Relaxed structures from a DFT study of atomic H adsorbed on α-cristobalite SiO2(101) with 2.4 OSiMe3 and 2.4 OH per nm²

They can include metastable forms and reference structures, such as a clean host or a free molecule. Learned potentials proposed many of the starting structures, and made any amorphous part.

A slab (C12H49O64Si36, net moment 1 μB), relaxed in r2SCAN+rVV10 with the first 40 atoms held:
161
Lattice="12.8567 0 0 -2.0524 12.6918 0 0 0 29" pbc="T T F"
H 7.08 2.81 5
H 3.35 5.99 5
H -0.38 9.16 5
H 8.76 12.33 5
H 1.73 0.18 5.47
H 10.86 3.36 5.47
H 7.13 6.53 5.47
H 3.4 9.7 5.47
O 5.86 1.1 6.33
O 2.13 4.28 6.33
O 11.26 7.45 6.33
O 7.54 10.62 6.33
Si 6.59 2.54 6.36
Si 2.86 5.72 6.36
Si -0.87 8.89 6.36
Si 8.26 12.06 6.36
Si 2.25 0.29 6.84
O 9.27 0.52 6.77
Si 11.38 3.47 6.84
O 5.54 3.69 6.77
Si 7.66 6.64 6.84
O 1.81 6.86 6.77
Si 3.93 9.81 6.84
O 10.94 10.04 6.77
O 0 2.82 6.9
O 9.13 5.99 6.9
O 5.4 9.16 6.9
O 1.68 12.34 6.9
Si 5.23 0.02 7.34
O 2.38 1.84 7.29
Si 1.5 3.19 7.34
O 11.51 5.01 7.29
Si 10.63 6.36 7.34
O 7.78 8.19 7.29
Si 6.91 9.54 7.34
O 4.06 11.36 7.29
O 7.81 2.58 7.41
O 4.08 5.75 7.41
O 0.35 8.92 7.41
O 9.48 12.1 7.41
Si 9.105 1.723 7.834
Si 5.378 4.891 7.841
Si 1.648 8.067 7.835
O 10.411 2.672 7.864
O 6.684 5.843 7.861
O 2.956 9.014 7.861
Si 10.774 11.236 7.853
O -0.774 12.186 7.864
O 5.284 0.64 8.832
O 1.514 3.803 8.848
O 10.675 7 8.823
O 6.938 10.156 8.841
O 8.885 1.123 9.309
O 5.179 4.288 9.324
O 1.436 7.483 9.32
O 10.582 10.641 9.342
O 9.615 5.067 10.215
O 2.124 11.408 10.226
Si 4.844 0.187 10.316
O 0.492 1.888 10.305
Si 10.253 6.551 10.313
O 5.885 8.227 10.258
Si 6.513 9.713 10.336
Si 1.126 3.373 10.359
O 11.098 0.577 10.654
O 7.382 3.756 10.709
O 3.643 6.942 10.672
Si 9.601 1.162 10.752
Si 5.872 4.316 10.784
Si 2.145 7.528 10.767
O -0.109 10.098 10.774
Si -1.618 10.669 10.823
O 3.736 1.213 10.884
O 9.143 7.565 10.898
O 5.404 10.725 10.936
O 0.029 4.374 11.004
O 6.113 0.231 11.309
Si 12.554 0.882 11.295
O 9.69 2.673 11.331
O 2.426 3.432 11.316
Si 8.874 4.065 11.251
O 11.542 6.599 11.278
Si 5.118 7.221 11.269
O 7.78 9.762 11.332
Si 1.39 10.426 11.289
O 5.931 5.828 11.363
O 2.209 9.032 11.367
O -1.549 12.18 11.402
O 8.728 0.245 11.737
Si 3.648 2.513 11.842
O 5.011 3.38 11.772
O 1.289 6.594 11.754
O 10.352 9.746 11.806
Si 5.32 12.062 11.846
Si -0.079 5.742 11.867
Si 9.004 8.855 11.871
O 12.454 1.481 12.799
O 8.895 4.676 12.752
O 5.081 7.799 12.783
O 1.424 11.068 12.781
H 12.076 2.358 12.915
H 8.452 5.516 12.906
H 1.076 11.957 12.905
H 4.629 8.633 12.961
O 3.405 2.005 13.347
O -0.302 5.442 13.431
O 8.728 8.341 13.361
H 0.042 8.534 13.388
O 5.144 11.691 13.4
H 7.697 2.128 13.648
H 11.217 8.257 13.838
H 6.004 1.739 13.958
H 3.928 4.978 14.139
H 3.303 9.648 14.078
C -0.613 8.193 14.195
H 9.906 0.293 14.3
C 7.011 1.683 14.374
H 0.968 3.669 14.383
H 2.312 6.852 14.432
H 6.37 9.841 14.358
H 6.944 6.023 14.505
H 5.29 3.991 14.666
Si -0.117 6.483 14.73
Si 5.455 12.619 14.756
Si 3.21 2.699 14.852
C 4.25 4.246 14.884
Si 8.126 8.153 14.893
H -0.497 8.906 15.016
H 0.861 2.04 15.051
C 1.398 2.99 15.12
H 8.593 5.675 15.066
C 6.543 9.101 15.14
C 7.277 12.607 15.148
C 7.745 6.352 15.175
H 5.688 8.425 15.151
H 7.047 2.308 15.271
C 1.662 6.575 15.266
H 7.658 11.618 15.401
H 2.03 5.643 15.689
H 10.634 5.749 15.815
H 3.389 11.797 15.815
H 4.223 4.736 15.86
H 9.678 9.815 15.862
H 3.33 0.508 15.991
H 9.528 0.575 15.998
H 1.763 7.353 16.029
H 4.871 1.36 16.13
C 3.791 1.488 16.135
H 1.218 3.407 16.114
C 11.689 5.776 16.092
H 10.303 8.186 16.114
C 9.395 8.786 16.1
H 6.576 9.624 16.097
C 4.436 11.864 16.116
H 7.363 6.237 16.194
H 12.001 4.751 16.306
H 4.778 10.854 16.342
H 11.783 6.355 17.014
H 4.484 12.451 17.037
H 3.502 1.842 17.129
H 8.973 8.783 17.108

A slab (C12H49O64Si36, net moment 1 μB), relaxed in r2SCAN+rVV10 with the first 40 atoms held:
161
Lattice="12.8567 0 0 -2.0524 12.6918 0 0 0 29" pbc="T T F"
H 7.08 2.814 5
H 3.353 5.987 5
H -0.375 9.16 5
H 8.755 12.333 5
H 1.73 0.184 5.474
H 10.859 3.357 5.474
H 7.132 6.53 5.474
H 3.405 9.703 5.474
O 5.86 1.102 6.332
O 2.133 4.275 6.332
O 11.262 7.448 6.332
O 7.535 10.621 6.332
Si 6.589 2.542 6.355
Si 2.862 5.715 6.355
Si -0.866 8.888 6.355
Si 8.264 12.061 6.355
Si 2.254 0.294 6.843
O 9.267 0.518 6.773
Si 11.383 3.467 6.843
O 5.539 3.691 6.773
Si 7.656 6.64 6.843
O 1.812 6.864 6.773
Si 3.929 9.813 6.843
O 10.941 10.037 6.773
O 0 2.816 6.898
O 9.129 5.989 6.898
O 5.402 9.162 6.898
O 1.675 12.335 6.898
Si 5.232 0.017 7.345
O 2.383 1.84 7.29
Si 1.505 3.19 7.345
O 11.512 5.013 7.29
Si 10.634 6.363 7.345
O 7.785 8.186 7.29
Si 6.907 9.536 7.345
O 4.058 11.358 7.29
O 7.806 2.577 7.414
O 4.078 5.75 7.414
O 0.351 8.923 7.414
O 9.48 12.096 7.414
Si 9.103 1.723 7.835
Si 1.649 8.068 7.843
O 10.411 2.671 7.867
Si 5.376 4.892 7.851
O 6.682 5.843 7.866
O 2.957 9.016 7.866
Si 10.777 11.236 7.854
O -0.774 12.189 7.865
O 5.293 0.622 8.841
O 1.531 3.801 8.848
O 10.677 6.987 8.833
O 6.949 10.155 8.838
O 8.863 1.138 9.313
O 5.167 4.322 9.348
O 1.428 7.496 9.333
O 10.567 10.656 9.348
O 9.444 5.161 10.247
O 1.957 11.505 10.247
Si 4.746 0.252 10.311
O 0.325 1.973 10.28
Si 1.026 3.43 10.338
Si 10.152 6.614 10.311
O 5.733 8.315 10.254
Si 6.417 9.779 10.312
O 10.99 0.586 10.766
Si 9.511 1.222 10.785
O 3.677 1.375 10.754
Si 5.779 4.397 10.844
O 3.543 6.966 10.817
Si 2.057 7.59 10.817
O 9.068 7.715 10.78
O 5.319 10.865 10.783
O 7.274 3.79 10.859
O -0.055 4.514 10.854
O -0.201 10.116 10.88
Si -1.691 10.732 10.851
Si 12.47 0.946 11.312
O 9.631 2.748 11.317
Si 8.789 4.127 11.311
Si 5.037 7.311 11.32
Si 1.306 10.491 11.335
O 5.947 0.26 11.392
O 2.254 3.461 11.388
O 5.865 5.923 11.388
O 11.379 6.643 11.356
O 2.154 9.114 11.357
O 7.628 9.821 11.378
O -1.598 12.262 11.377
O 8.56 0.373 11.762
Si 3.534 2.574 11.828
O 4.845 3.523 11.827
Si -0.193 5.787 11.845
O 1.125 6.722 11.798
Si 8.9 8.933 11.833
O 10.216 9.87 11.833
Si 5.207 12.106 11.817
O 12.436 1.556 12.814
O 8.886 4.719 12.819
O 5.074 7.941 12.818
O 1.383 11.122 12.827
H 12.097 2.447 12.945
H 8.453 5.559 13.003
H 4.802 8.854 12.959
H 1.135 12.044 12.955
O 3.326 1.915 13.279
O 8.652 8.309 13.295
O 5.107 11.556 13.324
O -0.383 5.299 13.366
H -0.191 8.408 13.698
H 10.966 8.014 13.962
H 10.065 0.095 14.062
H 7.933 1.969 14.085
H 6.553 6.153 14.122
H 6.237 1.512 14.22
C -0.893 7.944 14.396
H 0.944 3.394 14.576
H 3.877 4.666 14.633
H 7.834 11.109 14.587
C 7.222 1.386 14.676
Si 7.765 8.254 14.698
Si 5.671 12.277 14.724
Si -0.388 6.194 14.779
H 2.034 6.65 14.759
C 7.527 12.137 14.793
Si 3.148 2.308 14.886
H 5.248 3.616 14.994
C 7.164 6.504 14.955
H 0.767 1.713 15.072
H 8.001 5.815 15.11
C 1.35 2.622 15.232
C 4.199 3.808 15.23
H -0.882 8.547 15.308
H 10.287 5.261 15.433
C 1.329 6.249 15.493
H 1.088 12.627 15.576
H 4.763 0.614 15.726
H 7.187 1.826 15.677
H 1.696 5.276 15.819
H 6.54 6.458 15.85
H 4.407 7.853 15.8
H 7.905 12.403 15.784
C 3.704 0.827 15.865
C 11.27 5.33 15.906
H 9.387 9.7 15.915
H 3.811 11.237 15.992
H 11.605 4.31 16.113
C 8.876 8.758 16.115
H 5.306 10.312 16.134
C 4.893 11.324 16.115
H 1.207 2.942 16.268
H 4.138 4.099 16.282
H 9.634 7.987 16.288
H 1.346 6.918 16.357
H 3.534 0.989 16.932
H 11.159 5.847 16.862
C 4.282 7.756 16.878
H 8.294 8.872 17.032
H 4.049 6.721 17.119
H 5.09 11.785 17.085
H 3.471 8.401 17.208
H 5.202 8.052 17.38

A slab (C12H49O64Si36, net moment 1 μB), relaxed in r2SCAN+rVV10 with the first 40 atoms held:
161
Lattice="12.8567 0 0 -2.0524 12.6918 0 0 0 29" pbc="T T F"
H 7.08 2.814 5
H 3.353 5.987 5
H -0.375 9.16 5
H 8.755 12.333 5
H 1.73 0.184 5.474
H 10.859 3.357 5.474
H 7.132 6.53 5.474
H 3.405 9.703 5.474
O 5.86 1.102 6.332
O 2.133 4.275 6.332
O 11.262 7.448 6.332
O 7.535 10.621 6.332
Si 6.589 2.542 6.355
Si 2.862 5.715 6.355
Si -0.866 8.888 6.355
Si 8.264 12.061 6.355
Si 2.254 0.294 6.843
O 9.267 0.518 6.773
Si 11.383 3.467 6.843
O 5.539 3.691 6.773
Si 7.656 6.64 6.843
O 1.812 6.864 6.773
Si 3.929 9.813 6.843
O 10.941 10.037 6.773
O 0 2.816 6.898
O 9.129 5.989 6.898
O 5.402 9.162 6.898
O 1.675 12.335 6.898
Si 5.232 0.017 7.345
O 2.383 1.84 7.29
Si 1.505 3.19 7.345
O 11.512 5.013 7.29
Si 10.634 6.363 7.345
O 7.785 8.186 7.29
Si 6.907 9.536 7.345
O 4.058 11.358 7.29
O 7.806 2.577 7.414
O 4.078 5.75 7.414
O 0.351 8.923 7.414
O 9.48 12.096 7.414
Si 9.103 1.72 7.843
Si 5.376 4.892 7.848
Si 1.648 8.069 7.838
O 10.41 2.67 7.867
O 6.682 5.844 7.866
O 2.958 9.015 7.866
Si 10.778 11.236 7.85
O -0.774 12.19 7.865
O 5.267 0.646 8.831
O 1.524 3.803 8.849
O 10.675 6.992 8.831
O 6.967 10.141 8.846
O 8.886 1.134 9.329
O 5.171 4.311 9.34
O 1.415 7.496 9.324
O 10.581 10.636 9.336
O 2.089 11.43 10.232
Si 4.805 0.211 10.312
O 0.422 1.92 10.283
O 9.572 5.096 10.254
Si 10.229 6.574 10.322
O 5.856 8.243 10.264
Si 6.503 9.723 10.335
Si 1.086 3.391 10.352
O 11.057 0.587 10.735
O 3.611 6.947 10.667
Si 9.562 1.182 10.794
O 7.34 3.785 10.764
Si 5.83 4.348 10.816
Si 2.118 7.544 10.772
O -0.123 10.094 10.792
Si -1.624 10.688 10.816
O 3.7 1.246 10.867
O -0.003 4.427 10.948
O 9.127 7.618 10.867
O 5.389 10.772 10.851
O 6.074 0.263 11.305
Si 12.54 0.899 11.302
O 2.36 3.433 11.345
Si 8.836 4.094 11.295
O 11.503 6.629 11.306
Si 5.074 7.251 11.277
Si 1.375 10.438 11.3
O 9.645 2.697 11.367
O 5.883 5.859 11.407
O 2.208 9.051 11.368
O 7.734 9.769 11.377
O -1.534 12.21 11.358
O 8.668 0.273 11.778
O 4.95 3.413 11.79
O 1.254 6.628 11.767
O 10.324 9.8 11.808
Si 5.272 12.066 11.814
Si 3.599 2.526 11.851
Si -0.108 5.761 11.86
Si 8.995 8.884 11.873
O 12.525 1.476 12.814
O 8.857 4.712 12.796
O 4.986 7.886 12.771
O 1.413 11.082 12.79
H 8.441 5.567 12.942
H 4.501 8.714 12.859
H 1.036 11.959 12.914
H 11.998 2.254 13.021
O 5.021 11.574 13.322
O 3.371 1.99 13.351
O -0.32 5.405 13.413
O 8.786 8.33 13.36
H 0.061 8.483 13.464
H 11.213 8.229 13.84
H 7.584 1.896 13.855
H 5.841 1.619 13.981
H 3.896 4.94 14.205
C -0.634 8.138 14.235
H 10.236 3.142 14.31
H 0.903 3.622 14.381
H 6.677 6.358 14.395
H 6.028 9.418 14.393
H 10.014 1.384 14.532
C 6.799 1.475 14.489
H 2.254 6.779 14.55
H 5.248 3.944 14.735
Si -0.181 6.407 14.746
Si 5.07 12.349 14.794
Si 3.153 2.659 14.866
C 4.206 4.195 14.942
Si 8.16 8.272 14.895
H 7.264 10.563 14.923
H 0.823 1.986 15.032
C 10.289 2.318 15.021
C 1.339 2.945 15.116
H 8.191 5.775 15.122
C 7.443 6.571 15.146
H -0.537 8.826 15.078
C 6.852 9.563 15.087
H 2.836 11.482 15.342
H 6.793 2.046 15.42
H 11.297 2.231 15.421
C 1.576 6.48 15.353
H 10.53 5.603 15.694
H 9.593 2.516 15.834
H 1.932 5.538 15.765
C 3.81 11.45 15.838
H 4.163 4.67 15.925
H 9.93 9.632 15.942
H 4.103 10.403 15.932
H 3.165 0.467 16.009
C 11.567 5.647 16.033
H 1.146 3.347 16.114
H 6.951 6.519 16.122
H 1.647 7.238 16.139
C 9.485 8.654 16.142
H 6.456 9.54 16.106
H 4.741 1.243 16.183
C 3.67 1.425 16.156
H 11.889 4.622 16.227
H 10.284 7.918 16.174
H 3.711 11.869 16.839
H 11.598 6.192 16.979
H 3.37 1.8 17.139
H 9.027 8.697 17.135
